Relaxed crystal structures

RbAuO (I4/mmm), relaxed in HSE06:
{"group": "I4/mmm", "cell": {"a": 10.054, "c": 5.87}, "sites": [["Rb", "8i", 0.3095, 0, 0], ["Au", "8h", 0.3524, 0.3524, 0], ["O", "8j", 0.2154, 0.5, 0]]}

Rb3AuO (Pm-3m), relaxed in HSE06:
{"group": "Pm-3m", "cell": {"a": 5.558}, "sites": [["Au", "1a", 0, 0, 0], ["O", "1b", 0.5, 0.5, 0.5], ["Rb", "3c", 0, 0.5, 0.5]]}

RbSbO3 (Pm-3m), relaxed in HSE06:
{"group": "Pm-3m", "cell": {"a": 4.009}, "sites": [["Rb", "1a", 0, 0, 0], ["Sb", "1b", 0.5, 0.5, 0.5], ["O", "3c", 0, 0.5, 0.5]]}

Rb2SnGeO3 (R3m), relaxed in HSE06:
{"group": "R3m", "cell": {"a": 5.941, "c": 15.297}, "sites": [["Rb", "3a", 0, 0, 0], ["Rb", "3a", 0, 0, 0.4937], ["Sn", "3a", 0, 0, 0.262], ["Ge", "3a", 0, 0, 0.7207], ["O", "9b", 0.5059, 0.4941, -0.0029]]}

Rb2InSbO3 (R3m), relaxed in HSE06:
{"group": "R3m", "cell": {"a": 6.171, "c": 15.266}, "sites": [["Rb", "3a", 0, 0, 0], ["Rb", "3a", 0, 0, 0.4991], ["In", "3a", 0, 0, 0.263], ["Sb", "3a", 0, 0, 0.7358], ["O", "9b", 0.5072, 0.4928, 0.009]]}

RbNbO3 (Amm2), relaxed in HSE06:
{"group": "Amm2", "cell": {"a": 3.946, "b": 5.909, "c": 5.965}, "sites": [["Nb", "2a", 0, 0, 0], ["Rb", "2b", 0.5, 0, 0.5234], ["O", "2b", 0.5, 0, 0.052], ["O", "4d", 0, 0.2645, 0.3022]]}

RbNbO2 (P63/mmc), relaxed in HSE06:
{"group": "P6_3/mmc", "cell": {"a": 3.041, "c": 13.408}, "sites": [["Rb", "2a", 0, 0, 0], ["Nb", "2d", "1/3", "2/3", 0.75], ["O", "4f", "1/3", "2/3", 0.1562]]}
